Relaxed structures from a DFT study of these cases:
- tetrakis(tert-butoxo)hafnium adsorbed on a full inhibitor layer of trimethoxy(propyl)silane (bound by Si(nPr)(OMe)3 → SiC5H13O2* + CH2O* + ½ H2; 2.0 per nm²) on bare W(110)
- the reaction Hf(OtBu)4 → C16H35HfO4* + H* (by C-H scission; Hf(OtBu)4 = tetrakis(tert-butoxo)hafnium) at a full inhibitor layer of trimethoxy(propyl)silane (bound by Si(nPr)(OMe)3 → SiC5H13O2* + CH2O* + ½ H2; 2.0 per nm²) on bare W(110)
- the reaction Hf(OtBu)4 → Hf(OtBu)3* + OtBu* (Hf(OtBu)4 = tetrakis(tert-butoxo)hafnium) at a full inhibitor layer of trimethoxy(propyl)silane (bound by Si(nPr)(OMe)3 → SiC5H13O2* + CH2O* + ½ H2; 2.0 per nm²) on bare W(110)
- the reaction [C5H13O2Si]* + Hf(OtBu)4 → OtBu* + [C5H13O2Si]Hf(OtBu)3* (Hf(OtBu)4 = tetrakis(tert-butoxo)hafnium) at a full inhibitor layer of trimethoxy(propyl)silane (bound by Si(nPr)(OMe)3 → SiC5H13O2* + CH2O* + ½ H2; 2.0 per nm²) on bare W(110)
- tetrakis(tert-butoxo)hafnium adsorbed on a full inhibitor layer of trimethoxy(propyl)silane (bound by Si(nPr)(OMe)3 → SiC5H13O2* + CH2O* + ½ H2; 2.0 per nm²), less one molecule per cell, on bare W(110)
- the reaction Hf(OtBu)4 → C16H35HfO4* + H* (by C-H scission; Hf(OtBu)4 = tetrakis(tert-butoxo)hafnium) at a full inhibitor layer of trimethoxy(propyl)silane (bound by Si(nPr)(OMe)3 → SiC5H13O2* + CH2O* + ½ H2; 2.0 per nm²), less one molecule per cell, on bare W(110)

They can include metastable forms and reference structures, such as a clean host or a free molecule. Learned potentials proposed many of the starting structures, and made any amorphous part.

A slab (C12H30O6Si2W84), relaxed in r2SCAN+rVV10 with the first 42 atoms held:
134
Lattice="12.9382 0 0 -5.9863 11.47 0 0 0 27.5" pbc="T T F"
W 3.862 0.273 6
W 11.586 0.819 6
W 6.373 1.365 6
W 1.159 1.912 6
W 8.883 2.458 6
W 3.669 3.004 6
W -1.545 3.55 6
W 6.179 4.096 6
W 0.965 4.643 6
W 8.69 5.189 6
W 3.476 5.735 6
W -1.738 6.281 6
W 5.986 6.827 6
W 0.772 7.374 6
W 8.497 7.92 6
W 3.283 8.466 6
W -1.931 9.012 6
W 5.793 9.558 6
W 0.579 10.104 6
W -4.635 10.651 6
W 3.09 11.197 6
W 0 0 8.235
W 7.724 0.546 8.235
W 2.51 1.092 8.235
W 10.235 1.639 8.235
W 5.021 2.185 8.235
W -0.193 2.731 8.235
W 7.531 3.277 8.235
W 2.317 3.823 8.235
W 10.042 4.37 8.235
W 4.828 4.916 8.235
W -0.386 5.462 8.235
W 7.338 6.008 8.235
W 2.124 6.554 8.235
W -3.09 7.101 8.235
W 4.635 7.647 8.235
W -0.579 8.193 8.235
W 7.145 8.739 8.235
W 1.931 9.285 8.235
W -3.283 9.832 8.235
W 4.441 10.378 8.235
W -0.772 10.924 8.235
W 6.01 6.815 10.448
W 3.864 0.28 10.496
W 11.578 0.817 10.467
W 6.374 1.355 10.471
W 1.156 1.927 10.47
W 8.882 2.452 10.462
W 3.677 2.993 10.479
W -1.548 3.545 10.476
W 6.18 4.102 10.486
W 0.962 4.663 10.453
W 8.707 5.196 10.492
W 3.485 5.729 10.485
W -1.737 6.29 10.466
W 0.803 7.373 10.453
W 8.495 7.912 10.491
W 3.269 8.455 10.476
W -1.942 9.009 10.474
W 5.783 9.554 10.463
W 0.563 10.107 10.475
W -4.647 10.659 10.455
W 3.084 11.185 10.475
W 7.719 0.554 12.611
W 10.23 1.615 12.645
W -0.201 2.724 12.631
W 7.576 3.259 12.613
W 10.072 4.347 12.601
W 4.833 4.929 12.643
W -0.378 5.433 12.603
W 4.595 7.661 12.642
W -0.549 8.134 12.598
W 7.172 8.755 12.645
W 4.461 10.384 12.63
W 6.935 11.468 12.604
W 2.446 1.092 12.699
W 5.041 2.171 12.714
W 2.335 3.826 12.68
W 7.362 5.994 12.744
W 2.125 6.511 12.742
W -3.046 7.164 12.746
W 1.915 9.316 12.684
W -3.321 9.835 12.657
W -0.794 10.931 12.667
O -2.042 10.027 14.291
O 8.555 6.564 14.409
C -1.938 8.582 14.36
C 7.417 7.376 14.504
H -0.824 8.377 14.589
H 7.683 8.476 14.662
Si 3.101 2.796 14.829
Si 3.468 7.951 14.83
O 2.308 9.257 14.825
O 2.555 1.124 14.911
O 4.793 2.371 14.865
O 2.301 6.671 14.958
H 6.753 7.054 15.307
H -2.442 8.205 15.255
H 0.566 1.247 15.531
H -4.682 11.099 15.52
C 1.483 0.682 15.743
H 6.449 1.494 15.672
H 0.631 5.729 15.668
H 5.76 9.498 15.739
H 2.225 11.107 15.723
H 4.96 0.504 15.757
H 0.604 7.502 15.83
H 0.72 10.151 15.767
C 5.374 1.511 15.852
C 1.233 6.61 15.899
C 1.808 10.103 15.856
H 3.726 5.361 16.301
C 4.296 8.116 16.519
C 2.862 3.419 16.599
H 4.941 7.237 16.634
C 5.144 9.387 16.64
H 1.836 3.781 16.727
H 4.496 10.27 16.652
H 1.764 0.8 16.792
H 5.165 1.912 16.846
H 4.886 4.162 16.792
H 2.09 9.705 16.832
H 1.649 6.527 16.907
C 3.864 4.513 16.974
H 2.972 2.568 17.285
H 3.571 8.057 17.343
H 6.727 8.541 17.851
C 6.036 9.388 17.875
H 6.628 10.304 17.941
C 3.739 4.961 18.426
H 2.736 5.34 18.638
H 4.454 5.751 18.667
H 5.444 9.304 18.79
H 3.921 4.127 19.108

A slab (C28H66HfO10Si2W84), relaxed in r2SCAN+rVV10 with the first 42 atoms held:
191
Lattice="12.9382 0 0 -5.9863 11.47 0 0 0 30" pbc="T T F"
W 3.862 0.273 6
W 11.586 0.819 6
W 6.373 1.365 6
W 1.159 1.912 6
W 8.883 2.458 6
W 3.669 3.004 6
W -1.545 3.55 6
W 6.179 4.096 6
W 0.965 4.643 6
W 8.69 5.189 6
W 3.476 5.735 6
W -1.738 6.281 6
W 5.986 6.827 6
W 0.772 7.374 6
W 8.497 7.92 6
W 3.283 8.466 6
W -1.931 9.012 6
W 5.793 9.558 6
W 0.579 10.104 6
W -4.635 10.651 6
W 3.09 11.197 6
W 0 0 8.235
W 7.724 0.546 8.235
W 2.51 1.092 8.235
W 10.235 1.639 8.235
W 5.021 2.185 8.235
W -0.193 2.731 8.235
W 7.531 3.277 8.235
W 2.317 3.823 8.235
W 10.042 4.37 8.235
W 4.828 4.916 8.235
W -0.386 5.462 8.235
W 7.338 6.008 8.235
W 2.124 6.554 8.235
W -3.09 7.101 8.235
W 4.635 7.647 8.235
W -0.579 8.193 8.235
W 7.145 8.739 8.235
W 1.931 9.285 8.235
W -3.283 9.832 8.235
W 4.441 10.378 8.235
W -0.772 10.924 8.235
W 0.959 4.665 10.447
W 6.006 6.814 10.448
W 3.865 0.279 10.495
W 11.585 0.818 10.461
W 6.365 1.357 10.471
W 1.155 1.93 10.467
W 8.874 2.444 10.463
W 3.676 2.992 10.476
W -1.549 3.534 10.475
W 6.182 4.098 10.49
W 8.706 5.195 10.478
W 3.486 5.724 10.482
W -1.739 6.294 10.461
W 0.801 7.38 10.456
W 8.489 7.914 10.49
W 3.266 8.455 10.476
W -1.942 9.011 10.478
W 5.775 9.551 10.47
W 0.569 10.118 10.489
W -4.648 10.657 10.454
W 3.085 11.191 10.485
W -0.21 2.735 12.639
W 7.563 3.28 12.59
W 10.074 4.36 12.572
W 4.822 4.921 12.647
W -0.385 5.432 12.595
W -0.553 8.141 12.598
W 7.172 8.755 12.647
W 4.449 10.328 12.608
W 6.93 11.451 12.603
W 7.738 0.538 12.665
W 2.457 1.097 12.684
W 10.203 1.618 12.735
W 5.029 2.169 12.712
W 2.327 3.815 12.676
W 7.353 6.007 12.737
W 2.116 6.501 12.729
W -3.06 7.165 12.746
W 4.585 7.634 12.656
W 1.913 9.285 12.709
W -3.324 9.835 12.656
W -0.786 10.93 12.681
H 11.944 1.4 13.74
O -2.05 10.025 14.291
O 8.54 6.543 14.418
C -1.959 8.577 14.358
C 7.402 7.361 14.508
H 8.148 0.571 14.646
H -0.841 8.368 14.578
C 9.257 0.892 14.651
H 7.67 8.459 14.669
Si 3.051 2.78 14.827
Si 3.435 7.86 14.843
O 2.544 1.087 14.878
O 4.752 2.394 14.89
O 2.256 6.591 14.944
O 2.324 9.2 14.867
H 3.745 11.428 14.999
H 9.225 3.855 15.123
H 7.631 3.065 15.202
H 6.731 7.036 15.303
H -2.452 8.204 15.26
H -4.748 11.06 15.369
C 1.528 0.577 15.74
H 0.65 1.231 15.737
H 6.316 1.336 15.694
H 11.293 2.605 15.683
C 8.606 3.168 15.706
H 0.724 5.447 15.652
H 0.402 7.193 15.672
H 5.54 9.527 15.709
H 0.513 9.793 15.659
H 4.736 0.539 15.834
C 1.164 6.429 15.843
C 5.257 1.497 15.888
C 9.284 1.82 15.903
C 1.547 9.663 15.982
H 1.945 10.619 16.313
C 10.714 2.015 16.396
H 11.201 1.045 16.528
H 3.51 5.293 16.469
C 4.293 7.954 16.53
C 2.695 3.308 16.61
H 4.955 7.081 16.576
H 1.64 3.597 16.682
H 8.418 3.629 16.679
C 5.12 9.239 16.684
H 1.924 0.486 16.755
H 1.596 8.943 16.801
O 8.573 1.139 16.947
H 5.114 1.946 16.874
H 1.528 6.485 16.873
H 4.456 10.065 16.971
H -1.89 10.328 17.024
H 4.636 4.117 17.089
C 3.587 4.431 17.133
H 2.806 2.429 17.259
H 10.699 2.533 17.36
H 3.595 7.84 17.37
H 6.958 8.327 17.372
H -0.843 9.026 17.608
C 6.261 9.109 17.687
H 6.825 10.043 17.776
H 7.653 5.303 17.889
C -1.586 9.768 17.911
H -2.459 9.238 18.3
O 0.104 11.392 18.418
H 5.988 5.285 18.486
H 3.62 0.845 18.556
Hf 7.596 1.138 18.609
C 3.233 4.826 18.563
H 2.178 5.106 18.64
H 5.893 8.843 18.681
C 7.034 5.332 18.788
H 11.079 0.064 18.891
H 3.829 5.671 18.917
O 7.074 2.948 19.042
C -1.002 10.696 18.974
H 3.396 3.989 19.247
H 9.456 4.118 19.162
H 7.204 6.287 19.291
H 3.58 9.549 19.34
C 3.944 0.252 19.414
C 7.368 4.167 19.716
H 0.258 9.176 19.842
H -2.918 11.236 19.849
C 11.107 0.272 19.962
O 8.734 0.486 20.003
H 11.229 1.348 20.101
C 8.853 4.179 20.072
H 4.37 0.932 20.156
C -0.509 9.882 20.167
C 3.62 9.775 20.408
H 5.987 11.234 20.391
H 9.125 5.097 20.599
H -1.326 9.321 20.625
C 3.827 11.273 20.618
H 9.096 3.325 20.708
H 5.454 4.164 20.712
H 4.434 9.198 20.852
H 2.68 9.46 20.865
H -0.071 10.54 20.922
C 6.511 4.226 20.977
H 6.679 5.159 21.52
H 6.755 3.39 21.636
C 9.799 0.147 22.103
H 9.917 1.223 22.241
H 2.865 11.312 22.55
H 4.624 11.109 22.628

A slab (C28H66HfO10Si2W84), relaxed in r2SCAN+rVV10 with the first 42 atoms held:
191
Lattice="12.9382 0 0 -5.9863 11.47 0 0 0 30" pbc="T T F"
W 3.862 0.273 6
W 11.586 0.819 6
W 6.373 1.365 6
W 1.159 1.912 6
W 8.883 2.458 6
W 3.669 3.004 6
W -1.545 3.55 6
W 6.179 4.096 6
W 0.965 4.643 6
W 8.69 5.189 6
W 3.476 5.735 6
W -1.738 6.281 6
W 5.986 6.827 6
W 0.772 7.374 6
W 8.497 7.92 6
W 3.283 8.466 6
W -1.931 9.012 6
W 5.793 9.558 6
W 0.579 10.104 6
W -4.635 10.651 6
W 3.09 11.197 6
W 0 0 8.235
W 7.724 0.546 8.235
W 2.51 1.092 8.235
W 10.235 1.639 8.235
W 5.021 2.185 8.235
W -0.193 2.731 8.235
W 7.531 3.277 8.235
W 2.317 3.823 8.235
W 10.042 4.37 8.235
W 4.828 4.916 8.235
W -0.386 5.462 8.235
W 7.338 6.008 8.235
W 2.124 6.554 8.235
W -3.09 7.101 8.235
W 4.635 7.647 8.235
W -0.579 8.193 8.235
W 7.145 8.739 8.235
W 1.931 9.285 8.235
W -3.283 9.832 8.235
W 4.441 10.378 8.235
W -0.772 10.924 8.235
W 0.958 4.666 10.447
W 6.006 6.814 10.448
W 3.865 0.278 10.496
W 11.587 0.818 10.46
W 6.367 1.356 10.472
W 1.155 1.93 10.467
W 8.874 2.443 10.463
W 3.677 2.992 10.477
W -1.55 3.535 10.475
W 6.182 4.098 10.491
W 8.706 5.194 10.478
W 3.486 5.725 10.483
W -1.739 6.295 10.46
W 0.801 7.38 10.456
W 8.489 7.914 10.49
W 3.266 8.454 10.476
W -1.942 9.012 10.479
W 5.775 9.551 10.47
W 0.57 10.118 10.489
W -4.648 10.657 10.455
W 3.086 11.191 10.485
W -0.21 2.735 12.639
W 7.563 3.28 12.592
W 10.075 4.361 12.57
W 4.823 4.924 12.649
W -0.385 5.433 12.595
W -0.553 8.142 12.599
W 7.172 8.756 12.647
W 4.451 10.328 12.606
W 6.931 11.451 12.604
W 7.74 0.538 12.664
W 2.455 1.096 12.685
W 10.204 1.618 12.734
W 5.029 2.168 12.71
W 2.328 3.816 12.674
W 7.351 6.009 12.737
W 2.115 6.501 12.729
W -3.061 7.165 12.744
W 4.585 7.634 12.657
W 1.913 9.286 12.709
W -3.323 9.833 12.658
W -0.787 10.93 12.683
H 11.943 1.404 13.742
O -2.049 10.025 14.295
O 8.539 6.543 14.416
C -1.96 8.578 14.357
C 7.402 7.362 14.508
H 8.146 0.574 14.643
H -0.841 8.366 14.575
C 9.252 0.908 14.651
H 7.671 8.459 14.67
Si 3.051 2.783 14.824
Si 3.435 7.865 14.843
O 2.538 1.091 14.877
O 4.751 2.389 14.889
O 2.257 6.595 14.945
O 2.324 9.205 14.87
H 3.747 11.45 15.01
H 9.165 3.882 15.119
H 7.591 3.045 15.153
H 6.732 7.036 15.303
H -2.452 8.204 15.261
H -4.756 11.065 15.367
C 1.525 0.58 15.741
H 0.648 1.237 15.747
H 6.301 1.3 15.677
H 11.255 2.665 15.664
C 8.55 3.177 15.683
H 0.714 5.465 15.653
H 0.413 7.215 15.682
H 5.553 9.521 15.712
H 0.498 9.728 15.684
C 1.166 6.441 15.846
H 4.706 0.542 15.851
C 5.25 1.488 15.887
C 9.26 1.847 15.894
C 1.545 9.667 15.983
H 1.897 10.656 16.269
C 10.685 2.078 16.387
H 11.188 1.119 16.538
H 3.528 5.296 16.464
C 4.294 7.956 16.529
C 2.697 3.317 16.607
H 4.955 7.082 16.574
H 1.644 3.616 16.673
H 8.32 3.631 16.65
C 5.124 9.239 16.684
H 1.926 0.483 16.754
H 1.655 8.985 16.829
O 8.565 1.157 16.942
H 5.135 1.951 16.871
H 1.534 6.488 16.875
H 4.462 10.069 16.963
H 4.643 4.114 17.094
C 3.595 4.434 17.131
H -1.873 10.252 17.063
H 2.798 2.439 17.258
H 10.657 2.613 17.341
H 3.599 7.841 17.371
H 6.952 8.321 17.392
H -0.813 8.989 17.706
C 6.255 9.106 17.699
H 6.821 10.037 17.794
H 7.742 5.312 18.018
C -1.566 9.734 17.974
H -2.434 9.212 18.385
O 0.111 11.386 18.404
H 3.628 0.84 18.486
H 6.043 5.32 18.51
Hf 7.591 1.143 18.605
C 3.236 4.835 18.558
H 2.185 5.131 18.627
H 5.875 8.84 18.689
H 11.051 0.106 18.871
C 7.069 5.329 18.878
H 3.843 5.671 18.917
O 7.036 2.94 19.05
C -0.994 10.717 18.993
H 3.381 3.994 19.242
H 3.563 9.578 19.296
C 3.946 0.291 19.374
H 9.435 4.05 19.352
H 7.233 6.262 19.422
C 7.319 4.127 19.784
H -2.919 11.295 19.826
C 11.095 0.285 19.947
H 0.255 9.239 19.947
O 8.724 0.505 20.013
H 4.365 1.007 20.085
H 11.226 1.357 20.113
C 8.78 4.087 20.226
C -0.499 9.975 20.231
H 5.978 11.231 20.349
C 3.604 9.784 20.369
C 3.819 11.277 20.606
H 5.352 4.145 20.67
H -1.318 9.46 20.737
H 8.964 3.2 20.837
H 9.038 4.972 20.811
H 4.415 9.195 20.802
H 2.663 9.466 20.821
H -0.044 10.677 20.935
C 6.393 4.162 20.995
H 6.575 3.293 21.632
H 6.557 5.066 21.587
C 9.806 0.121 22.098
H 9.929 1.194 22.257
H 2.875 11.28 22.547
H 4.635 11.07 22.605
